Relaxed structures from a DFT study of Mn on Al's site at the coherent twin boundary on (111) in Al3Sc (Pm-3m)

They can include metastable forms and reference structures, such as a clean host or a free molecule. Learned potentials proposed many of the starting structures, and made any amorphous part.

A guest at one site (Al125MnSc42, net moment 3.7 μB), relaxed in r2SCAN:
168
Lattice="8.6692 -5.0052 0 0 10.0104 0 0 0 32.9508" pbc="T T T"
Al 8.666 -3.339 1.237
Al 4.337 -0.83 1.236
Al 7.22 -0.83 1.229
Sc 2.867 1.655 1.193
Sc 8.667 1.67 1.234
Al 1.45 4.172 1.236
Al 7.222 4.17 1.237
Al 2.891 6.668 1.229
Sc 5.78 6.671 1.234
Al 1.441 9.174 1.237
Al 5.751 1.684 1.284
Al 4.334 4.138 1.284
Al 4.337 -2.504 3.595
Al 7.231 -2.519 3.594
Sc 0.001 0 3.602
Sc 5.804 -0.042 3.604
Al 2.919 0.052 3.593
Al 1.504 2.502 3.593
Mn 4.336 2.503 3.596
Al 7.165 2.502 3.598
Al 0 5.008 3.595
Sc 2.866 5.047 3.604
Al 5.749 4.954 3.598
Al 1.434 7.521 3.594
Al 7.225 -4.168 5.944
Al 1.446 0.835 5.946
Al 7.221 0.834 5.947
Al 4.336 0.868 5.9
Al 2.92 3.321 5.9
Al 4.333 5.837 5.947
Al 0.003 8.341 5.944
Sc 2.89 -1.666 5.961
Al 5.779 -1.665 5.954
Sc 0.002 3.336 5.961
Sc 5.801 3.349 6.011
Al 1.447 5.837 5.954
Al 1.378 -0.791 8.292
Al 4.407 -0.79 8.285
Al 7.154 -0.797 8.295
Al 0.004 1.589 8.292
Al 5.777 1.576 8.289
Sc 2.892 1.67 8.288
Sc 8.667 1.668 8.291
Al 1.519 4.212 8.285
Al 4.254 4.215 8.289
Al 7.308 4.219 8.296
Al 2.887 6.594 8.295
Sc 5.778 6.672 8.291
Al 7.225 -4.17 10.635
Sc 2.891 -1.668 10.622
Al 5.78 -1.67 10.634
Al 1.447 0.836 10.634
Al 4.335 0.834 10.633
Al 7.226 0.835 10.635
Sc 0.001 3.338 10.622
Al 2.89 3.337 10.633
Sc 5.78 3.337 10.614
Al 1.443 5.841 10.634
Al 4.336 5.84 10.635
Al 0.001 8.342 10.635
Al 4.337 -2.504 12.988
Al 7.222 -2.504 12.988
Sc 0.001 0 12.981
Al 2.89 0.002 12.988
Sc 5.779 0 12.981
Al 1.447 2.502 12.988
Al 4.334 2.502 12.987
Al 7.225 2.503 12.987
Al 0 5.008 12.988
Sc 2.89 5.005 12.981
Al 5.78 5.006 12.987
Al 1.443 7.506 12.988
Al 1.444 -0.833 15.349
Al 4.336 -0.834 15.349
Al 7.223 -0.833 15.349
Al 0 1.667 15.349
Al 5.779 1.668 15.348
Al 1.446 4.172 15.349
Al 4.334 4.171 15.348
Al 7.225 4.172 15.348
Al 2.89 6.672 15.349
Sc 5.78 -3.337 15.351
Sc 2.889 1.668 15.352
Sc 0 6.674 15.351
Al 7.226 -4.172 17.71
Sc 2.89 -1.668 17.708
Al 5.78 -1.667 17.71
Al 1.444 0.833 17.71
Al 4.336 0.833 17.71
Al 7.223 0.834 17.71
Sc 0 3.337 17.708
Al 2.89 3.338 17.71
Sc 5.779 3.337 17.706
Al 1.446 5.839 17.71
Al 4.334 5.839 17.71
Al 0 8.343 17.71
Al 4.333 -2.502 20.07
Al 7.226 -2.502 20.07
Sc 0 0 20.078
Al 2.89 -0.002 20.07
Sc 5.78 0 20.078
Al 1.444 2.504 20.07
Al 4.336 2.504 20.07
Al 7.223 2.503 20.07
Al 0 5.004 20.07
Sc 2.89 5.006 20.078
Al 5.779 5.004 20.07
Al 1.446 7.509 20.07
Sc 5.78 -3.337 22.439
Al 1.446 -0.835 22.422
Al 4.333 -0.835 22.422
Al 7.226 -0.835 22.422
Al 0 1.67 22.422
Sc 2.89 1.669 22.439
Al 5.78 1.67 22.422
Al 1.444 4.17 22.422
Al 4.337 4.17 22.422
Al 7.223 4.17 22.422
Sc 0 6.674 22.439
Al 2.89 6.675 22.422
Al 7.297 -4.213 24.767
Sc 2.89 -1.668 24.767
Al 5.78 -1.584 24.767
Al 1.372 0.792 24.766
Al 4.408 0.792 24.767
Al 7.152 0.792 24.767
Sc 0 3.337 24.767
Sc 5.779 3.337 24.767
Al 2.89 3.421 24.767
Al 1.518 5.797 24.767
Al 4.262 5.797 24.767
Al 0 8.426 24.767
Sc 5.779 -3.337 27.094
Al 1.446 -0.835 27.111
Al 4.333 -0.835 27.112
Al 7.225 -0.835 27.112
Al 0 1.67 27.111
Sc 2.889 1.668 27.093
Al 5.779 1.67 27.112
Al 1.443 4.17 27.112
Al 4.336 4.17 27.112
Al 7.223 4.17 27.112
Sc 0 6.674 27.094
Al 2.89 6.674 27.112
Al 7.225 -2.502 29.463
Al 2.889 -0.004 29.463
Sc 5.78 0 29.457
Al 8.668 -0.001 29.465
Al 1.441 2.504 29.463
Al 4.337 2.504 29.463
Al 7.222 2.503 29.464
Sc 2.89 5.005 29.457
Al 5.779 5.003 29.464
Sc 8.668 5.005 29.454
Al 1.445 7.508 29.463
Al 4.334 7.507 29.465
Sc 2.891 -1.67 31.827
Al 5.78 -1.672 31.822
Al 1.437 0.83 31.817
Al 4.34 0.833 31.825
Al 7.218 0.836 31.832
Sc -0.001 3.338 31.827
Al 2.891 3.342 31.825
Sc 5.777 3.336 31.83
Al 8.667 3.336 31.824
Al 1.442 5.841 31.822
Al 4.332 5.833 31.832
Al 7.222 5.838 31.824

A guest at one site (Al125MnSc42, net moment 3.6 μB), relaxed in r2SCAN:
168
Lattice="8.6692 -5.0052 0 0 10.0104 0 0 0 32.9508" pbc="T T T"
Sc 5.776 -3.335 1.231
Al 8.667 -3.335 1.235
Al 1.443 -0.833 1.234
Al 4.333 -0.833 1.235
Al 7.223 -0.833 1.234
Sc 2.886 1.67 1.231
Al 5.778 1.667 1.23
Al 1.444 4.172 1.234
Al 4.332 4.173 1.231
Al 7.225 4.173 1.23
Sc 0 6.674 1.226
Al 2.888 6.674 1.234
Al 7.226 -2.498 3.593
Al 2.886 -0.004 3.593
Sc 5.777 0.003 3.602
Al 1.449 2.505 3.603
Al 4.324 2.501 3.591
Al 7.231 2.499 3.581
Al 0.002 5.006 3.593
Sc 2.89 5.005 3.597
Al 5.776 5.015 3.591
Sc 8.666 5.006 3.602
Al 1.445 7.506 3.593
Al 4.335 7.504 3.603
Al 7.22 -4.168 5.945
Al 5.778 -1.67 5.94
Al 1.445 0.836 5.94
Al 4.329 0.837 5.945
Sc 5.795 3.328 5.909
Al 1.456 5.833 5.946
Al 7.228 0.837 5.951
Sc 0.003 3.342 5.977
Al 2.918 3.352 5.989
Al 4.336 5.807 5.989
Al -0.001 8.337 5.951
Sc 2.886 8.337 5.977
Al 8.663 -3.432 8.292
Sc 5.805 -3.286 8.292
Al 4.413 -0.781 8.292
Al 7.155 -0.768 8.292
Sc 2.859 1.621 8.292
Al 5.757 1.643 8.292
Al 1.61 4.201 8.292
Mn 4.349 4.163 8.292
Al 7.235 4.203 8.292
Al 2.946 6.515 8.292
Sc 0.031 6.656 8.292
Al 1.353 9.203 8.292
Al 7.22 -4.168 10.638
Al 5.778 -1.67 10.643
Al 1.445 0.836 10.643
Al 4.329 0.837 10.638
Al 7.228 0.837 10.633
Sc 0.003 3.342 10.606
Al 2.918 3.352 10.594
Al 1.456 5.833 10.637
Al 4.336 5.807 10.594
Al -0.001 8.337 10.633
Sc 2.886 8.337 10.606
Sc 5.795 3.328 10.674
Al 7.226 -2.498 12.99
Al 2.886 -0.004 12.99
Sc 5.777 0.003 12.981
Al 1.449 2.505 12.98
Al 4.324 2.501 12.993
Al 7.231 2.499 13.002
Al 0.002 5.006 12.99
Sc 2.89 5.005 12.987
Al 5.776 5.015 12.993
Sc 8.666 5.006 12.981
Al 1.445 7.506 12.99
Al 4.335 7.504 12.98
Al 8.667 -3.335 15.348
Al 1.443 -0.833 15.35
Al 4.333 -0.833 15.348
Al 7.223 -0.833 15.35
Al 1.444 4.172 15.349
Al 2.888 6.674 15.349
Sc 5.776 -3.335 15.352
Sc 2.886 1.67 15.352
Al 5.778 1.667 15.353
Al 4.332 4.173 15.352
Al 7.225 4.173 15.353
Sc 0 6.674 15.357
Al 7.223 -4.17 17.711
Sc 2.888 -1.667 17.709
Al 5.777 -1.666 17.71
Sc 8.667 -1.667 17.709
Al 1.442 0.835 17.71
Al 4.333 0.835 17.711
Al 7.221 0.835 17.712
Al 2.888 3.339 17.71
Sc 5.778 3.338 17.711
Al 8.667 3.339 17.712
Al 1.444 5.84 17.711
Al 4.331 5.84 17.71
Sc 8.667 -5.004 20.078
Al 4.331 -2.5 20.071
Al 7.223 -2.501 20.071
Al 2.888 0 20.071
Sc 5.777 0.001 20.078
Al 8.667 0 20.071
Al 1.441 2.505 20.071
Al 4.334 2.505 20.071
Al 7.22 2.505 20.072
Sc 2.888 5.006 20.079
Al 5.777 5.005 20.071
Al 1.444 7.51 20.071
Sc 5.777 -3.335 22.439
Al 8.667 -3.334 22.423
Al 1.444 -0.833 22.423
Al 4.331 -0.834 22.423
Al 7.223 -0.833 22.423
Sc 2.887 1.67 22.439
Al 5.777 1.672 22.423
Sc 8.667 1.67 22.439
Al 1.441 4.171 22.422
Al 4.333 4.172 22.422
Al 7.22 4.171 22.423
Al 2.887 6.677 22.422
Al 7.295 -4.212 24.767
Sc 2.887 -1.667 24.767
Sc 8.667 -1.667 24.767
Al 5.777 -1.584 24.767
Al 1.37 0.794 24.767
Al 4.405 0.794 24.767
Al 7.149 0.794 24.767
Sc 5.777 3.338 24.767
Al 2.887 3.422 24.767
Al 8.667 3.422 24.767
Al 1.515 5.799 24.767
Al 4.26 5.799 24.767
Sc 5.777 -3.335 27.095
Al 8.667 -3.334 27.111
Al 1.444 -0.833 27.111
Al 4.331 -0.834 27.111
Al 7.223 -0.833 27.111
Sc 2.887 1.67 27.095
Al 5.777 1.672 27.111
Sc 8.667 1.67 27.094
Al 1.441 4.171 27.111
Al 4.333 4.172 27.111
Al 7.22 4.171 27.111
Al 2.887 6.677 27.111
Sc 8.667 -5.004 29.455
Al 4.331 -2.5 29.463
Al 7.223 -2.501 29.463
Al 2.888 0 29.463
Sc 5.777 0.001 29.455
Al 8.667 0 29.463
Al 1.441 2.505 29.463
Al 4.334 2.505 29.463
Al 7.22 2.505 29.462
Sc 2.888 5.006 29.455
Al 5.777 5.005 29.463
Al 1.444 7.51 29.463
Al 7.223 -4.17 31.823
Sc 2.888 -1.667 31.825
Al 5.777 -1.666 31.824
Sc 8.667 -1.667 31.825
Al 1.442 0.835 31.824
Al 4.333 0.835 31.823
Al 7.221 0.835 31.822
Al 2.888 3.339 31.824
Sc 5.778 3.338 31.823
Al 8.667 3.339 31.822
Al 1.444 5.84 31.823
Al 4.331 5.84 31.824

A guest at one site (Al125MnSc42, net moment 3.7 μB), relaxed in r2SCAN:
168
Lattice="8.6692 -5.0052 0 0 10.0104 0 0 0 32.9508" pbc="T T T"
Sc 5.777 -3.336 1.229
Al 1.446 -0.835 1.233
Al 4.327 -0.833 1.241
Al 7.218 -0.832 1.231
Al 0 1.67 1.233
Sc 2.885 1.666 1.236
Al 5.775 1.664 1.233
Al 1.442 4.164 1.241
Al 4.329 4.169 1.233
Al 7.217 4.167 1.226
Sc -0.001 6.672 1.229
Al 2.888 6.667 1.231
Al 7.224 -2.504 3.593
Al 2.856 0.017 3.644
Sc 5.774 0 3.604
Al 8.667 -0.002 3.587
Al 1.443 2.465 3.644
Al 4.332 2.501 3.593
Al 7.222 2.5 3.595
Sc 2.887 5 3.604
Al 5.776 5.004 3.595
Sc 8.645 4.991 3.559
Al 1.443 7.508 3.593
Al 4.332 7.507 3.587
Al 7.281 -4.171 5.944
Al 5.779 -1.671 5.945
Al 4.273 0.835 5.947
Al 7.216 0.849 5.946
Al 2.859 3.284 5.947
Al 1.443 5.84 5.945
Al 4.343 5.824 5.946
Al 0.029 8.391 5.944
Sc 8.645 -1.627 5.963
Mn 1.437 0.83 5.967
Sc 5.779 3.337 5.962
Sc 2.914 8.3 5.963
Sc 5.782 -3.337 8.288
Al 1.394 -0.768 8.251
Al 4.405 -0.79 8.291
Al 7.151 -0.792 8.296
Al 0.032 1.591 8.251
Al 5.782 1.59 8.288
Sc 2.912 1.682 8.329
Al 1.519 4.21 8.291
Al 4.268 4.212 8.288
Al 7.301 4.215 8.289
Al 2.89 6.589 8.296
Sc 0.001 6.676 8.288
Al 7.235 -4.171 10.623
Sc 2.891 -1.664 10.619
Al 5.784 -1.671 10.634
Al 1.444 0.834 10.636
Al 4.34 0.836 10.645
Al 7.23 0.836 10.635
Sc 0.005 3.336 10.619
Al 2.894 3.341 10.645
Sc 5.783 3.339 10.625
Al 1.445 5.844 10.634
Al 4.339 5.843 10.635
Al 0.005 8.351 10.623
Al 4.338 -2.501 12.99
Al 7.227 -2.503 12.989
Sc 0.001 0 12.98
Al 2.892 0.003 12.991
Sc 5.783 0 12.983
Al 1.448 2.503 12.991
Al 4.339 2.505 12.995
Al 7.229 2.504 12.99
Al 0.003 5.007 12.99
Sc 2.892 5.008 12.983
Al 5.783 5.009 12.99
Al 1.446 7.51 12.989
Al 1.446 -0.832 15.35
Al 7.226 -0.833 15.35
Al 0.002 1.669 15.35
Al 5.782 1.669 15.35
Al 4.336 4.173 15.35
Al 2.892 6.674 15.35
Sc 5.782 -3.335 15.353
Al 4.337 -0.832 15.35
Sc 2.892 1.67 15.355
Al 1.448 4.172 15.35
Al 7.228 4.173 15.35
Sc 0.003 6.675 15.353
Al 7.227 -4.171 17.71
Sc 2.891 -1.668 17.708
Al 5.781 -1.667 17.71
Al 1.445 0.834 17.711
Al 4.336 0.834 17.711
Al 7.225 0.834 17.71
Sc 0.001 3.338 17.708
Al 2.891 3.338 17.711
Sc 5.781 3.337 17.709
Al 1.447 5.84 17.71
Al 4.335 5.84 17.71
Al 0.001 8.344 17.71
Al 4.333 -2.501 20.071
Al 7.226 -2.502 20.071
Sc 0 0 20.078
Al 2.89 -0.002 20.071
Sc 5.78 0 20.078
Al 1.444 2.504 20.071
Al 4.336 2.504 20.071
Al 7.223 2.504 20.071
Al 0.001 5.003 20.071
Sc 2.89 5.005 20.078
Al 5.78 5.004 20.071
Al 1.446 7.509 20.071
Sc 5.779 -3.337 22.439
Al 1.446 -0.835 22.422
Al 4.333 -0.835 22.422
Al 7.226 -0.835 22.422
Al 0 1.67 22.422
Sc 2.889 1.668 22.439
Al 5.779 1.67 22.422
Al 1.443 4.17 22.422
Al 4.336 4.17 22.422
Al 7.223 4.17 22.422
Sc -0.001 6.673 22.439
Al 2.889 6.675 22.422
Al 7.297 -4.214 24.767
Sc 2.889 -1.669 24.767
Al 5.779 -1.585 24.767
Al 1.371 0.792 24.767
Al 4.406 0.792 24.767
Al 7.151 0.792 24.767
Sc -0.001 3.337 24.767
Sc 5.778 3.336 24.766
Al 2.889 3.42 24.767
Al 1.517 5.797 24.767
Al 4.261 5.797 24.767
Al -0.001 8.426 24.767
Al 8.668 -3.336 27.111
Al 4.332 -0.836 27.111
Al 7.225 -0.836 27.111
Sc 2.889 1.668 27.095
Al 5.779 1.67 27.111
Sc 8.668 1.668 27.095
Al 1.442 4.17 27.111
Al 4.335 4.17 27.111
Al 7.222 4.17 27.11
Al 2.888 6.675 27.111
Sc 5.779 6.673 27.095
Al 1.445 9.175 27.111
Al 7.224 -2.503 29.463
Al 2.888 -0.002 29.464
Sc 5.778 -0.001 29.455
Al 8.668 -0.003 29.463
Al 1.442 2.502 29.464
Al 4.334 2.502 29.464
Al 7.221 2.503 29.462
Sc 2.888 5.004 29.455
Al 5.778 5.003 29.462
Sc 8.668 5.004 29.453
Al 1.445 7.508 29.463
Al 4.331 7.508 29.463
Al 5.777 -1.667 31.825
Sc 8.667 -1.669 31.826
Al 1.443 0.833 31.823
Al 4.333 0.832 31.825
Al 7.221 0.832 31.822
Al 2.887 3.336 31.825
Sc 5.777 3.335 31.824
Al 8.667 3.336 31.822
Al 1.445 5.836 31.825
Al 4.331 5.837 31.822
Al 7.223 5.838 31.822
Sc 2.888 8.341 31.826

A guest at one site (Al125MnSc42, net moment 3.6 μB), relaxed in r2SCAN:
168
Lattice="8.6692 -5.0052 0 0 10.0104 0 0 0 32.9508" pbc="T T T"
Al 8.638 -3.389 1.234
Sc 5.755 -3.295 1.231
Al 4.327 -0.819 1.233
Al 7.222 -0.834 1.234
Sc 2.889 1.668 1.231
Al 5.809 1.718 1.233
Al 1.454 4.157 1.233
Al 4.392 4.172 1.233
Mn 7.222 4.17 1.232
Sc 0.023 6.632 1.231
Al 2.889 6.672 1.234
Al 1.384 9.175 1.234
Al 7.227 2.536 3.545
Al 5.81 4.991 3.545
Al 7.221 -2.507 3.593
Sc 0.023 0.013 3.64
Al 2.892 0.003 3.592
Sc 5.779 0.002 3.6
Al 8.668 0.006 3.6
Al 1.449 2.504 3.592
Al 4.334 2.502 3.593
Sc 2.892 5.004 3.6
Al 1.44 7.507 3.593
Al 4.339 7.504 3.6
Al 5.779 -1.666 5.949
Al 4.336 0.837 5.947
Al 7.227 0.842 5.94
Al 2.893 3.337 5.947
Al 8.667 3.333 5.946
Al 1.447 5.838 5.949
Al 4.343 5.838 5.94
Al 7.22 5.84 5.946
Sc 8.668 -1.668 5.963
Al 1.452 0.838 5.955
Sc 5.782 3.338 5.958
Sc 2.889 8.341 5.963
Sc 5.78 -3.337 8.291
Al 1.374 -0.792 8.293
Al 4.408 -0.792 8.292
Al 7.153 -0.791 8.29
Al 0.001 1.586 8.293
Al 5.78 1.588 8.29
Sc 2.891 1.669 8.296
Al 1.518 4.213 8.292
Al 4.265 4.212 8.29
Al 7.296 4.212 8.292
Al 2.892 6.59 8.29
Sc 0 6.675 8.291
Al 7.224 -4.17 10.637
Sc 2.891 -1.668 10.621
Al 5.781 -1.669 10.636
Al 1.447 0.835 10.638
Al 4.335 0.835 10.637
Al 7.226 0.835 10.636
Sc 0.001 3.337 10.621
Al 2.891 3.337 10.637
Sc 5.78 3.337 10.621
Al 1.445 5.84 10.636
Al 4.336 5.841 10.636
Al 0.001 8.342 10.637
Al 4.338 -2.503 12.988
Al 7.224 -2.503 12.989
Sc 0.001 0 12.982
Al 2.891 0.002 12.989
Sc 5.781 0 12.981
Al 1.447 2.502 12.989
Al 4.334 2.502 12.989
Al 7.227 2.502 12.989
Al 0.001 5.008 12.988
Sc 2.891 5.006 12.981
Al 5.78 5.007 12.989
Al 1.444 7.507 12.989
Al 1.445 -0.833 15.349
Al 4.337 -0.833 15.35
Al 7.224 -0.833 15.349
Al 0.001 1.668 15.349
Al 5.781 1.667 15.35
Al 1.447 4.172 15.35
Al 4.334 4.172 15.35
Al 7.226 4.172 15.35
Al 2.891 6.673 15.349
Sc 5.78 -3.336 15.352
Sc 2.891 1.669 15.352
Sc 0.001 6.674 15.352
Al 7.226 -4.171 17.71
Sc 2.89 -1.668 17.707
Al 5.78 -1.667 17.71
Al 1.444 0.834 17.71
Al 4.336 0.834 17.71
Al 7.224 0.834 17.71
Sc 0.001 3.337 17.707
Al 2.89 3.339 17.71
Sc 5.78 3.337 17.707
Al 1.446 5.839 17.71
Al 4.334 5.839 17.71
Al 0.001 8.343 17.71
Al 4.333 -2.502 20.07
Al 7.226 -2.502 20.07
Sc 0 0 20.078
Al 2.89 -0.002 20.07
Sc 5.779 0 20.078
Al 1.443 2.504 20.07
Al 4.336 2.503 20.07
Al 7.223 2.503 20.07
Al 0 5.003 20.07
Sc 2.89 5.005 20.078
Al 5.779 5.004 20.07
Al 1.446 7.509 20.07
Sc 5.779 -3.337 22.439
Al 1.446 -0.835 22.422
Al 4.333 -0.836 22.422
Al 7.225 -0.835 22.422
Al -0.001 1.67 22.422
Sc 2.889 1.668 22.439
Al 5.779 1.67 22.422
Al 1.443 4.17 22.422
Al 4.335 4.17 22.422
Al 7.222 4.17 22.423
Sc -0.001 6.673 22.439
Al 2.889 6.675 22.422
Al 7.296 -4.213 24.768
Sc 2.889 -1.669 24.765
Al 5.779 -1.586 24.768
Al 1.372 0.792 24.766
Al 4.407 0.792 24.767
Al 7.151 0.791 24.767
Sc -0.001 3.336 24.765
Sc 5.779 3.336 24.765
Al 2.889 3.42 24.767
Al 1.516 5.797 24.768
Al 4.261 5.798 24.767
Al 0 8.425 24.768
Sc 5.78 -3.337 27.097
Al 8.668 -3.335 27.112
Al 4.332 -0.836 27.111
Al 7.226 -0.837 27.113
Sc 2.888 1.668 27.093
Al 5.779 1.668 27.109
Al 1.442 4.17 27.111
Al 4.333 4.171 27.109
Al 7.223 4.17 27.111
Sc 0 6.674 27.097
Al 2.888 6.677 27.113
Al 1.446 9.175 27.112
Al 4.329 -2.499 29.461
Al 7.224 -2.508 29.471
Al 2.886 -0.004 29.463
Sc 5.78 -0.001 29.456
Al 1.44 2.502 29.463
Al 4.328 2.499 29.457
Al 7.227 2.502 29.465
Al 0 4.998 29.461
Sc 2.889 5.006 29.456
Al 5.781 5.008 29.465
Sc 8.666 5.003 29.459
Al 1.44 7.51 29.471
Sc 2.886 -1.667 31.828
Al 5.78 -1.671 31.819
Al 1.442 0.832 31.825
Al 4.332 0.831 31.827
Al 7.225 0.836 31.825
Sc -0.001 3.334 31.828
Al 2.886 3.336 31.827
Sc 5.757 3.324 31.787
Al 1.443 5.841 31.819
Al 4.337 5.839 31.825
Al 8.639 3.352 31.873
Al 7.222 5.806 31.873
